Relaxed structures from a DFT study of interstitial F next to interstitial O in Ge (Fd-3m); at the measured lattice

They can include metastable forms, forms that only their symmetry keeps from distorting, and reference structures, such as a clean host or a free molecule. Many lattices were held, and may come from another functional. Learned potentials proposed many of the starting structures, and made any amorphous part.

A supercell with the defect (1 F, 216 Ge and 1 O atoms, charge +1), relaxed in r2SCAN:
218
Lattice="-16.9712 0.0001 0 -0.0001 16.9732 0 0 0 -16.9735" pbc="T T T"
O -16.594 10.86 -16.603
Ge -16.388 12.611 -16.391
Ge -16.267 0.728 -16.269
Ge -10.601 0.714 -16.255
Ge -4.994 0.749 -16.274
Ge -13.436 3.539 -16.265
Ge -7.811 3.535 -16.265
Ge -2.136 3.536 -16.271
Ge -16.271 6.348 -16.271
Ge -5.001 6.31 -16.262
Ge -10.603 6.369 -16.262
Ge -2.246 9.079 -16.27
Ge -13.416 9.176 -16.312
Ge -7.783 9.188 -16.263
Ge -10.591 12.025 -16.255
Ge -4.97 12.026 -16.27
Ge -7.788 14.861 -16.267
Ge -2.227 14.972 -16.287
Ge -13.417 14.872 -16.25
F -15.099 12.194 -15.087
Ge -12.023 2.126 -14.851
Ge -0.714 2.136 -14.852
Ge -6.374 7.765 -14.854
Ge -0.721 7.765 -14.876
Ge -3.562 10.596 -14.872
Ge -6.376 13.448 -14.853
Ge -14.851 16.285 -14.856
Ge -6.388 2.148 -14.85
Ge -3.545 4.941 -14.848
Ge -14.847 4.952 -14.849
Ge -9.202 4.956 -14.843
Ge -12.01 7.78 -14.839
Ge -9.179 10.608 -14.841
Ge -12.007 13.421 -14.833
Ge -0.895 13.627 -14.781
Ge -9.185 16.278 -14.843
Ge -3.599 16.345 -14.837
Ge -14.504 10.382 -14.506
Ge -13.426 0.706 -13.43
Ge -7.777 0.718 -13.427
Ge -2.115 0.716 -13.427
Ge -16.265 3.538 -13.434
Ge -10.613 3.537 -13.433
Ge -4.947 3.523 -13.427
Ge -7.77 6.347 -13.428
Ge -13.435 6.363 -13.431
Ge -2.122 6.355 -13.436
Ge -16.308 9.168 -13.416
Ge -10.574 9.179 -13.419
Ge -4.961 9.181 -13.439
Ge -7.769 12.022 -13.424
Ge -2.148 12.001 -13.449
Ge -16.243 14.868 -13.419
Ge -10.595 14.855 -13.431
Ge -4.963 14.863 -13.439
Ge -13.215 12.003 -13.219
Ge -14.845 2.124 -12.027
Ge -9.194 2.13 -12.02
Ge -3.525 2.124 -12.009
Ge -6.353 4.94 -12.017
Ge -12.015 4.955 -12.018
Ge -0.702 4.952 -12.019
Ge -14.845 7.772 -12.006
Ge -9.173 7.759 -12.012
Ge -3.537 7.774 -12.032
Ge -6.362 10.597 -12.016
Ge -0.705 10.631 -12.016
Ge -14.825 13.419 -12.007
Ge -9.176 13.443 -12.012
Ge -3.55 13.436 -12.033
Ge -12.01 16.265 -12.016
Ge -6.362 16.279 -12.013
Ge -0.697 16.273 -12.007
Ge -11.86 10.558 -11.864
Ge -16.251 0.711 -10.603
Ge -10.603 0.713 -10.604
Ge -4.941 0.706 -10.601
Ge -13.433 3.538 -10.614
Ge -7.773 3.53 -10.603
Ge -2.118 3.543 -10.6
Ge -16.267 6.362 -10.595
Ge -10.599 6.355 -10.597
Ge -4.944 6.359 -10.607
Ge -13.423 9.178 -10.58
Ge -7.77 9.182 -10.595
Ge -2.131 9.199 -10.621
Ge -16.253 12.023 -10.592
Ge -4.96 12.024 -10.608
Ge -2.122 14.839 -10.619
Ge -13.427 14.856 -10.596
Ge -7.773 14.863 -10.599
Ge -10.512 12.04 -10.511
Ge -12.016 2.131 -9.198
Ge -6.359 2.117 -9.193
Ge -0.706 2.115 -9.205
Ge -9.184 4.941 -9.187
Ge -14.841 4.952 -9.201
Ge -3.533 4.955 -9.19
Ge -12.012 7.762 -9.177
Ge -6.356 7.769 -9.19
Ge -0.711 7.792 -9.205
Ge -14.837 10.607 -9.182
Ge -3.538 10.616 -9.201
Ge -12.008 13.444 -9.178
Ge -6.362 13.44 -9.189
Ge -0.707 13.44 -9.195
Ge -14.836 16.276 -9.188
Ge -9.188 16.276 -9.191
Ge -3.533 16.252 -9.202
Ge -9.131 10.597 -9.133
Ge -13.426 0.72 -7.778
Ge -7.774 0.707 -7.775
Ge -2.125 0.699 -7.794
Ge -16.264 3.533 -7.809
Ge -10.603 3.53 -7.773
Ge -4.95 3.534 -7.783
Ge -13.428 6.347 -7.771
Ge -7.776 6.357 -7.776
Ge -2.124 6.377 -7.786
Ge -16.262 9.187 -7.783
Ge -10.597 9.183 -7.77
Ge -4.953 9.198 -7.786
Ge -13.422 12.022 -7.77
Ge -2.121 12.02 -7.782
Ge -4.947 14.845 -7.778
Ge -16.263 14.859 -7.789
Ge -10.6 14.864 -7.772
Ge -7.742 12.027 -7.738
Ge -14.847 2.147 -6.39
Ge -9.189 2.118 -6.362
Ge -3.539 2.112 -6.379
Ge -12.013 4.941 -6.356
Ge -6.367 4.941 -6.369
Ge -0.715 4.927 -6.405
Ge -14.851 7.765 -6.375
Ge -9.189 7.768 -6.359
Ge -3.55 7.782 -6.375
Ge -12.012 10.599 -6.363
Ge -0.709 10.601 -6.375
Ge -14.847 13.446 -6.377
Ge -9.185 13.445 -6.363
Ge -3.532 13.434 -6.367
Ge -12.011 16.28 -6.364
Ge -6.366 16.257 -6.37
Ge -0.706 16.273 -6.378
Ge -6.337 10.608 -6.34
Ge -16.272 0.75 -4.994
Ge -4.962 0.706 -4.962
Ge -2.133 3.533 -4.971
Ge -16.262 6.309 -4.998
Ge -4.963 6.363 -4.96
Ge -13.44 9.183 -4.961
Ge -7.788 9.198 -4.953
Ge -2.129 9.186 -4.962
Ge -16.268 12.026 -4.969
Ge -10.608 12.029 -4.959
Ge -13.439 14.864 -4.963
Ge -2.129 14.861 -4.96
Ge -10.6 0.707 -4.941
Ge -13.427 3.523 -4.948
Ge -7.784 3.536 -4.949
Ge -10.609 6.362 -4.942
Ge -4.928 12.021 -4.929
Ge -7.776 14.847 -4.945
Ge -0.714 2.134 -3.554
Ge -3.552 4.94 -3.553
Ge -0.729 7.696 -3.62
Ge -14.869 10.598 -3.561
Ge -12.031 13.44 -3.552
Ge -0.702 13.451 -3.555
Ge -14.834 16.345 -3.601
Ge -12.005 2.127 -3.529
Ge -6.376 2.113 -3.543
Ge -14.842 4.942 -3.546
Ge -9.191 4.955 -3.534
Ge -12.03 7.779 -3.537
Ge -6.376 7.781 -3.548
Ge -9.197 10.62 -3.541
Ge -3.51 10.61 -3.513
Ge -6.36 13.436 -3.536
Ge -9.199 16.253 -3.535
Ge -3.542 16.277 -3.547
Ge -16.269 9.078 -2.243
Ge -16.285 14.973 -2.23
Ge -13.424 0.717 -2.117
Ge -7.793 0.701 -2.125
Ge -2.137 0.73 -2.137
Ge -16.267 3.535 -2.136
Ge -10.602 3.545 -2.114
Ge -4.971 3.534 -2.132
Ge -2.138 6.339 -2.137
Ge -13.436 6.357 -2.118
Ge -7.79 6.375 -2.12
Ge -10.618 9.202 -2.13
Ge -4.962 9.185 -2.13
Ge -13.448 12.006 -2.148
Ge -7.779 12.021 -2.123
Ge -2.089 12.044 -2.089
Ge -10.619 14.84 -2.121
Ge -4.957 14.862 -2.13
Ge -0.86 10.295 -0.859
Ge -14.781 13.628 -0.897
Ge -14.847 2.134 -0.716
Ge -9.201 2.117 -0.709
Ge -3.552 2.135 -0.717
Ge -6.403 4.928 -0.715
Ge -0.714 4.941 -0.718
Ge -12.017 4.955 -0.701
Ge -3.618 7.694 -0.73
Ge -14.873 7.766 -0.719
Ge -9.204 7.793 -0.709
Ge -12.013 10.635 -0.708
Ge -6.371 10.6 -0.713
Ge -9.19 13.44 -0.712
Ge -3.551 13.451 -0.701
Ge -12.003 16.274 -0.7
Ge -6.373 16.273 -0.711
Ge -0.718 16.308 -0.722
